Relaxed structures from a DFT study of Bi on N's site at the prismatic stacking fault on (11-20) in AlN (P63mc)

They can include metastable forms and reference structures, such as a clean host or a free molecule. Learned potentials proposed many of the starting structures, and made any amorphous part.

A guest at one site (Al120BiN119), relaxed in r2SCAN:
240
Lattice="9.9579 0 0 0 10.7633 0 -2.4895 0 23.4933" pbc="T T T"
Al 2.501 4.484 0.591
Al 0.008 0.895 0.692
N 3.085 0.906 0.688
Al 4.979 0.899 0.705
N 8.065 0.893 0.693
N 0.602 4.484 0.666
N 5.574 4.481 0.683
Al 7.465 4.478 0.678
Al 0.002 6.273 0.684
N 3.085 6.277 0.656
Al 4.989 6.274 0.69
N 8.064 6.27 0.697
N 0.596 9.868 0.693
Al 2.497 9.885 0.676
N 5.578 9.871 0.698
Al 7.473 9.867 0.695
N 3.084 3.602 2.118
Al 7.457 1.777 2.246
Al -0.014 3.555 2.189
N 8.078 3.553 2.199
N 0.601 7.178 2.227
Al 2.501 7.224 2.174
N 5.576 7.171 2.242
Al 7.465 7.178 2.243
Al -0.002 8.961 2.236
N 3.1 8.971 2.194
Al 4.993 8.962 2.245
N 8.062 8.964 2.243
N 0.612 1.779 2.254
Al 2.513 1.788 2.264
N 5.555 1.787 2.272
Al 5.002 3.6 2.263
Al 2.328 4.677 3.451
N 0.465 4.516 3.732
N 5.758 4.517 3.734
Al 7.624 4.52 3.738
N 3.082 6.371 3.718
Al -0.011 0.838 3.764
N 3.083 0.76 3.77
Al 5 0.875 3.841
N 8.08 0.853 3.763
Al 5.001 6.249 3.799
Al -0.013 6.332 3.801
N 8.079 6.336 3.812
N 0.603 9.816 3.806
Al 2.506 9.759 3.774
N 5.573 9.828 3.817
Al 7.466 9.838 3.808
Al 2.334 1.363 5.377
N 0.468 1.676 5.38
N 5.757 1.677 5.381
Al 7.625 1.688 5.379
Al 0.106 3.573 5.381
Bi 3.23 3.589 5.389
Al 5.685 3.573 5.381
N 8.035 3.58 5.381
Al 2.511 7.126 5.38
N 5.555 7.137 5.381
N 0.609 7.152 5.38
Al 7.457 7.179 5.38
Al 0.01 8.948 5.379
N 3.08 8.93 5.379
Al 4.981 8.938 5.38
N 8.064 8.971 5.38
Al 4.999 0.864 6.915
N 8.078 6.344 6.947
N 5.573 9.819 6.944
Al 7.464 9.845 6.949
Al -0.013 0.826 6.99
N 3.083 0.763 6.984
N 8.08 0.858 6.994
N 0.462 4.51 7.03
N 5.759 4.51 7.028
Al 7.623 4.53 7.021
Al 4.999 6.24 6.959
Al -0.016 6.325 6.954
N 3.081 6.382 7.044
N 0.602 9.806 6.954
Al 2.505 9.764 6.982
Al 2.323 4.692 7.317
N 0.619 1.769 8.498
Al 2.514 1.807 8.491
N 5.564 1.779 8.481
Al 7.457 1.798 8.512
Al 5.003 3.578 8.502
N 0.61 7.165 8.53
N 5.583 7.16 8.518
Al 7.465 7.197 8.522
Al -0.002 8.937 8.527
Al 4.994 8.939 8.519
N 8.069 8.971 8.514
Al -0.016 3.53 8.573
N 3.095 3.606 8.639
N 8.084 3.561 8.559
Al 2.501 7.243 8.594
N 3.109 8.978 8.563
Al 0.016 0.891 10.032
Al 4.985 0.899 10.021
N 3.094 0.969 10.035
N 8.076 0.957 10.032
Al 0.011 6.261 10.042
Al 4.992 6.267 10.04
N 8.076 6.326 10.03
N 0.606 9.806 10.034
N 5.59 9.811 10.03
Al 2.502 9.894 10.046
Al 7.482 9.872 10.032
N 0.614 4.406 10.067
N 5.583 4.411 10.053
Al 2.508 4.462 10.145
Al 7.47 4.475 10.053
N 3.094 6.332 10.074
Al 2.505 0.909 11.837
Al 7.479 0.897 11.831
N 0.608 0.965 11.831
N 5.585 0.969 11.827
N 8.074 4.427 11.847
N 0.605 6.344 11.842
N 5.591 6.347 11.839
Al 7.483 6.279 11.835
N 3.097 9.818 11.842
N 8.076 9.807 11.833
Al 0.012 9.875 11.835
Al 4.993 9.879 11.83
N 3.108 4.447 11.904
Al 0.005 4.493 11.858
Al 5 4.496 11.854
Al 2.501 6.293 11.866
Al 0.005 1.818 13.35
Al 4.986 1.82 13.349
Al 7.473 8.953 13.348
N 3.095 1.793 13.363
N 8.073 1.788 13.354
N 0.604 3.595 13.368
Al 2.493 3.568 13.385
N 5.588 3.596 13.368
Al 7.474 3.566 13.359
Al 0.003 7.206 13.354
N 3.097 7.186 13.373
Al 4.987 7.207 13.352
N 8.073 7.174 13.356
N 0.605 8.983 13.355
Al 2.496 8.961 13.356
N 5.584 8.986 13.353
N 0.597 0.906 14.899
Al 2.494 0.891 14.907
N 5.576 0.907 14.899
Al 7.472 0.889 14.901
Al 0.003 4.501 14.908
N 3.087 4.487 14.921
Al 4.984 4.5 14.91
N 8.065 4.484 14.903
N 0.597 6.29 14.9
Al 2.495 6.276 14.913
N 5.576 6.29 14.902
Al 7.472 6.273 14.902
Al 0.004 9.882 14.902
N 3.087 9.868 14.906
Al 4.983 9.882 14.902
N 8.065 9.864 14.899
Al 0.006 1.8 16.446
Al 4.985 1.8 16.448
N 8.065 1.796 16.445
N 0.597 3.591 16.444
N 5.577 3.591 16.449
Al 7.473 3.588 16.447
Al 0.005 7.184 16.446
Al 4.985 7.184 16.449
N 8.065 7.18 16.445
N 0.597 8.975 16.444
N 5.576 8.975 16.446
Al 7.474 8.971 16.446
N 3.086 1.798 16.45
Al 2.495 3.588 16.458
N 3.087 7.182 16.453
Al 2.496 8.972 16.451
N 0.597 0.898 17.991
Al 2.495 0.898 17.997
N 5.576 0.899 17.995
Al 7.474 0.898 17.993
N -1.893 4.49 17.991
Al 0.005 4.491 17.985
N 3.088 4.491 17.999
Al 4.985 4.49 17.995
N 0.597 6.281 17.989
Al 2.496 6.281 17.997
N 5.576 6.281 17.995
Al 7.473 6.281 17.992
N -1.893 9.871 17.993
Al 0.005 9.872 17.991
N 3.087 9.872 17.998
Al 4.985 9.871 17.995
N -1.893 1.798 19.54
Al 0.006 1.797 19.537
N 3.086 1.797 19.545
Al 4.984 1.796 19.543
N 0.599 3.586 19.521
Al 2.496 3.589 19.54
N 5.576 3.587 19.538
Al 7.472 3.588 19.534
N -1.893 7.182 19.538
Al 0.005 7.183 19.532
N 3.087 7.182 19.542
Al 4.984 7.18 19.543
N 0.597 8.971 19.536
Al 2.496 8.972 19.544
N 5.576 8.97 19.542
Al 7.473 8.972 19.54
N 0.597 0.895 21.082
Al 2.495 0.897 21.093
N 5.576 0.895 21.089
Al 7.473 0.897 21.087
N -1.893 4.49 21.076
Al 0.005 4.49 21.054
N 3.089 4.49 21.084
Al 4.984 4.488 21.082
N 0.597 6.281 21.074
Al 2.497 6.28 21.088
N 5.575 6.279 21.089
Al 7.472 6.281 21.083
N -1.893 9.87 21.088
Al 0.005 9.871 21.081
N 3.087 9.87 21.092
Al 4.985 9.867 21.091
N -1.893 1.796 22.636
Al 0.008 1.795 22.629
N 3.087 1.793 22.644
Al 4.984 1.792 22.638
N 0.604 3.579 22.574
Al 2.499 3.584 22.628
N 5.574 3.584 22.625
Al 7.469 3.585 22.616
N -1.895 7.179 22.631
Al 0.004 7.186 22.614
N 3.087 7.18 22.637
Al 4.984 7.175 22.64
N 0.596 8.975 22.627
Al 2.496 8.972 22.641
N 5.576 8.967 22.64
Al 7.473 8.97 22.636

A guest at one site (Al120BiN119), relaxed in r2SCAN:
240
Lattice="9.9579 0 0 0 10.7633 0 -2.4895 0 23.4933" pbc="T T T"
Al 0.107 0.887 0.718
Bi 3.234 0.895 0.718
Al 5.688 0.888 0.719
N 8.035 0.89 0.718
Al 2.512 4.437 0.718
N 0.611 4.467 0.718
N 5.557 4.452 0.718
Al 7.459 4.489 0.718
N 3.081 6.241 0.718
Al 0.011 6.263 0.718
Al 4.982 6.253 0.719
N 8.065 6.28 0.718
Al 2.333 9.435 0.718
N 0.468 9.754 0.718
N 5.759 9.755 0.718
Al 7.626 9.761 0.718
Al -0.012 3.645 2.296
Al 5.002 3.562 2.3
N 8.08 3.648 2.286
N 0.604 7.129 2.292
Al 2.506 7.07 2.324
N 5.574 7.141 2.282
Al 7.467 7.149 2.289
N 3.084 8.834 2.327
Al -0.01 8.914 2.333
N 8.081 8.928 2.334
Al 5.001 8.951 2.257
N 0.466 1.829 2.366
N 5.76 1.83 2.366
Al 7.625 1.832 2.361
N 3.083 3.683 2.38
Al 2.329 1.989 2.65
Al 5.002 0.911 3.836
N 0.613 9.854 3.844
Al 2.514 9.864 3.833
N 5.556 9.862 3.826
Al -0.013 0.866 3.909
N 8.08 0.865 3.9
N 0.603 4.489 3.87
Al 2.502 4.537 3.924
N 5.577 4.482 3.857
Al 7.466 4.491 3.855
Al -0.001 6.272 3.862
N 3.101 6.284 3.904
Al 4.994 6.273 3.853
N 8.063 6.277 3.854
Al 7.458 9.853 3.851
N 3.085 0.915 3.983
N 0.603 1.793 5.434
N 5.575 1.79 5.418
Al 7.467 1.792 5.42
Al 0.003 3.583 5.413
N 3.086 3.591 5.443
Al 4.99 3.583 5.409
N 8.065 3.584 5.402
N 0.597 7.177 5.405
Al 2.498 7.2 5.421
N 5.579 7.18 5.402
Al 7.475 7.181 5.403
Al 0.01 8.967 5.405
N 3.086 8.984 5.411
Al 4.981 8.972 5.393
N 8.065 8.971 5.406
Al 2.503 1.799 5.509
Al 7.473 4.496 6.949
Al 4.985 6.274 6.948
N 5.577 9.859 6.948
Al 0 0.886 6.972
N 3.095 0.899 7.02
Al 4.988 0.886 6.963
N 8.064 0.903 6.967
N 0.596 4.482 6.959
Al 2.493 4.508 6.975
N 5.577 4.483 6.956
Al 0.004 6.271 6.952
N 3.087 6.295 6.965
N 8.066 6.286 6.951
N 0.597 9.863 6.954
Al 2.497 9.88 6.96
Al 7.473 9.876 6.95
N 0.605 1.792 8.512
Al 2.495 1.824 8.541
N 5.587 1.792 8.507
Al 7.474 1.82 8.512
Al 0.005 3.57 8.509
N 3.096 3.601 8.514
Al 4.987 3.57 8.508
N 8.074 3.598 8.498
N 0.606 7.172 8.498
Al 2.496 7.204 8.513
N 5.586 7.171 8.497
Al 7.475 7.2 8.502
Al 0.006 8.948 8.505
Al 4.986 8.949 8.502
N 3.096 8.979 8.505
N 8.074 8.978 8.498
Al 0.011 0.894 10.023
Al 4.994 0.896 10.024
N 3.102 0.963 10.041
N 8.077 0.96 10.022
N 0.609 4.429 10.02
N 5.589 4.429 10.021
Al 2.503 4.497 10.027
Al 7.482 4.494 10.017
Al 0.013 6.281 10.018
N 3.099 6.348 10.026
Al 4.993 6.281 10.019
N 8.077 6.345 10.018
N 0.61 9.805 10.019
N 5.587 9.806 10.018
Al 2.505 9.873 10.024
Al 7.481 9.87 10.018
Al 2.503 0.891 11.827
Al 7.482 0.892 11.817
N 0.609 0.958 11.815
N 5.59 0.958 11.819
N 3.099 4.43 11.821
N 8.077 4.427 11.815
Al 0.013 4.495 11.815
Al 4.993 4.494 11.818
N 0.609 6.346 11.815
Al 2.504 6.282 11.822
N 5.588 6.346 11.817
Al 7.482 6.279 11.816
N 3.099 9.802 11.822
N 8.078 9.803 11.816
Al 0.014 9.869 11.817
Al 4.993 9.87 11.818
Al 0.005 1.82 13.32
N 3.097 1.791 13.338
Al 4.986 1.819 13.329
N 8.074 1.791 13.331
N 0.606 3.598 13.33
Al 2.497 3.568 13.331
N 5.585 3.598 13.336
Al 7.474 3.568 13.327
Al 0.006 7.202 13.329
N 3.096 7.171 13.342
Al 4.986 7.201 13.333
N 8.074 7.171 13.337
Al 2.496 8.947 13.336
Al 7.475 8.948 13.331
N 0.606 8.977 13.336
N 5.585 8.978 13.338
N 0.599 0.904 14.859
Al 2.496 0.888 14.88
N 5.577 0.904 14.876
Al 7.471 0.888 14.874
Al 0.005 4.501 14.873
N 3.088 4.482 14.88
Al 4.984 4.498 14.883
N 8.066 4.482 14.876
N 0.598 6.287 14.876
Al 2.495 6.27 14.886
N 5.577 6.286 14.882
Al 7.473 6.27 14.882
Al 0.006 9.879 14.879
N 3.087 9.862 14.884
Al 4.984 9.878 14.884
N 8.066 9.862 14.879
Al 0.006 1.802 16.392
N 3.09 1.797 16.42
Al 4.985 1.799 16.421
N 8.065 1.797 16.413
N 0.598 3.593 16.411
Al 2.498 3.587 16.426
N 5.576 3.591 16.427
Al 7.473 3.588 16.422
Al 0.007 7.183 16.42
N 3.088 7.176 16.43
Al 4.986 7.179 16.431
N 8.065 7.176 16.426
N 0.598 8.97 16.421
Al 2.497 8.967 16.433
N 5.577 8.97 16.427
Al 7.475 8.967 16.427
N 0.605 0.89 17.912
Al 2.5 0.894 17.966
N 5.575 0.895 17.963
Al 7.47 0.894 17.955
N -1.894 4.488 17.97
Al 0.005 4.497 17.952
N 3.088 4.489 17.975
Al 4.985 4.486 17.978
N 0.597 6.286 17.966
Al 2.497 6.281 17.98
N 5.576 6.278 17.979
Al 7.474 6.279 17.975
N -1.892 9.868 17.975
Al 0.009 9.87 17.968
N 3.088 9.865 17.984
Al 4.985 9.866 17.977
Al 0.013 1.795 19.421
N -1.886 1.794 19.497
N 3.086 1.792 19.514
Al 4.977 1.789 19.51
N 0.597 3.588 19.488
Al 2.5 3.585 19.522
N 5.575 3.581 19.529
Al 7.472 3.584 19.516
N -1.893 7.178 19.525
Al 0.008 7.196 19.509
N 3.089 7.181 19.53
Al 4.985 7.178 19.528
N 0.596 8.98 19.52
Al 2.491 8.973 19.538
N 5.576 8.967 19.526
Al 7.478 8.968 19.525
N 0.596 0.914 20.948
N 5.59 0.864 21.03
Al 7.456 0.866 21.021
Al 0.012 4.535 21.006
N 0.611 6.282 21.026
Al 2.513 0.911 21.094
N -1.887 4.489 21.059
N 3.087 4.482 21.073
Al 4.977 4.49 21.075
Al 2.504 6.274 21.078
N 5.573 6.275 21.076
Al 7.467 6.273 21.068
N -1.877 9.854 21.086
Al 0.025 9.863 21.097
N 3.066 9.862 21.104
Al 4.969 9.851 21.079
Al -0.16 1.988 22.28
N -2.024 1.829 22.564
N 3.27 1.83 22.565
Al 5.136 1.832 22.568
Al 2.513 3.562 22.63
N 5.59 3.648 22.644
Al 7.456 3.645 22.633
N 0.593 3.682 22.55
N -1.886 7.129 22.638
Al 0.017 7.07 22.606
N 3.084 7.141 22.649
Al 4.977 7.149 22.64
N 0.594 8.833 22.603
N 5.592 8.927 22.596
Al 7.458 8.914 22.597
Al 2.512 8.951 22.674

A guest at one site (Al120BiN119), relaxed in r2SCAN:
240
Lattice="9.9579 0 0 0 10.7633 0 -2.4895 0 23.4933" pbc="T T T"
Al 5.001 0.879 0.703
Al -0.012 6.336 0.743
Al 5.003 6.253 0.746
N 8.08 6.339 0.732
N 0.604 9.82 0.738
N 5.574 9.832 0.728
Al 7.467 9.84 0.736
Al -0.01 0.842 0.78
N 3.084 0.761 0.773
N 8.081 0.855 0.78
N 0.466 4.52 0.813
N 5.76 4.521 0.812
Al 7.626 4.523 0.808
N 3.083 6.373 0.826
Al 2.507 9.761 0.77
Al 2.329 4.68 1.097
N 0.613 1.782 2.291
Al 2.515 1.791 2.28
N 5.556 1.79 2.273
Al 7.459 1.78 2.298
Al 5.003 3.602 2.283
N 8.08 3.555 2.346
N 0.603 7.18 2.317
N 5.577 7.173 2.304
Al 7.467 7.181 2.302
Al -0.001 8.964 2.308
Al 4.994 8.965 2.299
N 8.063 8.967 2.301
Al -0.013 3.557 2.355
N 3.086 3.605 2.429
Al 2.502 7.227 2.371
N 3.101 8.974 2.351
Al 4.981 0.9 3.84
N 8.065 6.273 3.846
N 5.579 9.872 3.847
Al 7.475 9.87 3.849
Al 0.01 0.896 3.852
N 3.086 0.909 3.856
N 8.066 0.896 3.851
N 0.604 4.485 3.879
N 5.576 4.482 3.863
Al 7.467 4.481 3.866
Al 0.004 6.275 3.86
N 3.087 6.28 3.888
Al 4.99 6.275 3.856
N 0.597 9.869 3.85
Al 2.498 9.888 3.868
Al 2.503 4.487 3.956
N 0.598 1.795 5.402
Al 2.499 1.799 5.409
N 5.577 1.792 5.396
Al 7.475 1.796 5.399
Al 0.002 3.584 5.421
Al 4.991 3.584 5.412
N 8.065 3.588 5.414
N 0.596 7.178 5.407
Al 2.496 7.19 5.424
N 5.578 7.178 5.404
Al 7.475 7.179 5.398
Al 0.006 8.969 5.401
N 3.087 8.979 5.412
Al 4.987 8.971 5.397
N 8.066 8.971 5.398
N 3.095 3.583 5.467
Al 0.005 0.888 6.947
Al 4.985 0.888 6.943
N 8.066 0.904 6.948
Al 4.986 6.272 6.949
N 8.066 6.288 6.948
N 0.598 9.863 6.948
N 5.578 9.863 6.947
Al 7.474 9.878 6.943
N 3.088 0.904 6.955
N 0.597 4.483 6.961
Al 2.494 4.501 6.983
N 5.58 4.483 6.957
Al 7.473 4.498 6.953
Al 0.004 6.272 6.95
N 3.088 6.29 6.964
Al 2.495 9.882 6.954
N 0.607 1.79 8.493
Al 2.498 1.819 8.504
N 5.585 1.789 8.491
Al 7.475 1.818 8.498
Al 0.005 3.566 8.505
N 3.098 3.595 8.515
Al 4.987 3.567 8.504
N 8.074 3.596 8.497
N 0.607 7.175 8.493
Al 2.497 7.205 8.508
N 5.586 7.173 8.494
Al 7.475 7.203 8.497
Al 0.006 8.951 8.498
N 3.097 8.981 8.498
Al 4.987 8.951 8.498
N 8.074 8.98 8.491
Al 0.014 0.895 10.011
Al 4.993 0.895 10.012
N 3.099 0.96 10.016
N 8.078 0.961 10.012
N 0.61 4.429 10.011
N 5.59 4.428 10.015
Al 2.504 4.493 10.023
Al 7.481 4.493 10.011
Al 0.014 6.281 10.01
N 3.1 6.347 10.019
Al 4.993 6.28 10.013
N 8.078 6.345 10.011
N 0.609 9.807 10.011
N 5.589 9.807 10.013
Al 2.504 9.873 10.016
Al 7.482 9.872 10.011
Al 2.504 0.896 11.814
Al 7.482 0.895 11.81
N 0.61 0.96 11.808
N 5.588 0.962 11.81
N 3.101 4.43 11.814
N 8.077 4.427 11.806
Al 0.012 4.493 11.801
Al 4.994 4.494 11.811
N 0.609 6.346 11.805
Al 2.504 6.282 11.814
N 5.589 6.346 11.811
Al 7.482 6.28 11.808
N 3.1 9.807 11.813
N 8.078 9.807 11.809
Al 0.014 9.873 11.808
Al 4.993 9.873 11.812
Al 0.008 1.819 13.319
N 3.096 1.789 13.333
Al 4.986 1.818 13.325
N 8.075 1.789 13.329
N 0.608 3.595 13.309
Al 2.497 3.568 13.322
N 5.585 3.596 13.326
Al 7.473 3.566 13.316
Al 0.006 7.205 13.315
N 3.097 7.174 13.332
Al 4.986 7.203 13.325
N 8.074 7.174 13.327
N 0.607 8.981 13.326
Al 2.497 8.951 13.327
N 5.585 8.98 13.332
Al 7.475 8.951 13.323
Al 0.005 4.501 14.841
N 0.598 0.904 14.868
Al 2.495 0.888 14.881
N 5.577 0.904 14.874
Al 7.473 0.888 14.875
N 3.09 4.483 14.868
Al 4.984 4.498 14.869
N 8.066 4.483 14.86
N 0.598 6.29 14.859
Al 2.497 6.272 14.876
N 5.577 6.288 14.875
Al 7.472 6.272 14.871
Al 0.005 9.882 14.869
N 3.089 9.863 14.877
Al 4.984 9.879 14.88
N 8.066 9.863 14.873
Al 0.009 1.799 16.414
N 3.088 1.792 16.428
Al 4.986 1.796 16.423
N 8.066 1.795 16.42
N 0.606 3.583 16.356
Al 2.501 3.584 16.413
N 5.575 3.588 16.408
Al 7.471 3.584 16.401
Al 0.006 7.19 16.399
N 3.088 7.179 16.42
Al 4.986 7.179 16.425
N 8.065 7.178 16.415
N 0.598 8.979 16.411
Al 2.498 8.972 16.427
N 5.577 8.971 16.424
Al 7.474 8.969 16.421
N -1.886 4.485 17.944
Al 0.013 4.487 17.868
N 0.597 6.28 17.935
N 0.597 0.909 17.967
Al 2.491 0.9 17.984
N 5.576 0.896 17.972
Al 7.478 0.896 17.971
N 3.086 4.482 17.961
Al 4.977 4.481 17.956
Al 2.501 6.275 17.968
N 5.576 6.273 17.976
Al 7.472 6.275 17.963
N -1.893 9.869 17.972
Al 0.008 9.888 17.955
N 3.09 9.872 17.977
Al 4.985 9.87 17.974
N 0.596 3.605 19.394
N -1.877 1.782 19.532
Al 0.025 1.791 19.543
Al 4.969 1.78 19.525
Al 2.513 3.602 19.541
N 5.59 3.555 19.477
Al 7.456 3.557 19.468
N -1.887 7.18 19.505
Al 0.013 7.227 19.453
N 3.088 7.173 19.519
Al 4.977 7.181 19.521
N 0.612 8.974 19.472
Al 2.505 8.965 19.524
N 5.573 8.967 19.522
Al 7.467 8.964 19.515
N 3.067 1.79 19.551
Al -0.16 4.68 20.726
N 0.595 0.761 21.05
Al 7.459 0.842 21.043
N 5.592 0.855 21.043
N -2.024 4.52 21.01
N 3.27 4.521 21.011
Al 5.136 4.523 21.015
N 0.594 6.374 20.997
Al 2.512 0.879 21.12
Al 2.513 6.253 21.077
N 5.591 6.339 21.091
Al 7.457 6.337 21.08
N -1.886 9.82 21.084
Al 0.017 9.761 21.053
N 3.085 9.832 21.095
Al 4.977 9.84 21.087
Al -0.156 1.363 22.658
N -2.021 1.682 22.658
N 3.27 1.683 22.658
Al 5.137 1.689 22.658
Al -2.382 3.578 22.658
Bi 0.744 3.586 22.658
Al 3.198 3.579 22.658
N 5.546 3.581 22.658
Al 0.023 7.128 22.658
N 3.067 7.143 22.658
N -1.878 7.158 22.658
Al 4.97 7.18 22.658
N 0.592 8.931 22.658
Al 2.493 8.944 22.658
N 5.576 8.971 22.658
Al 7.48 8.954 22.658
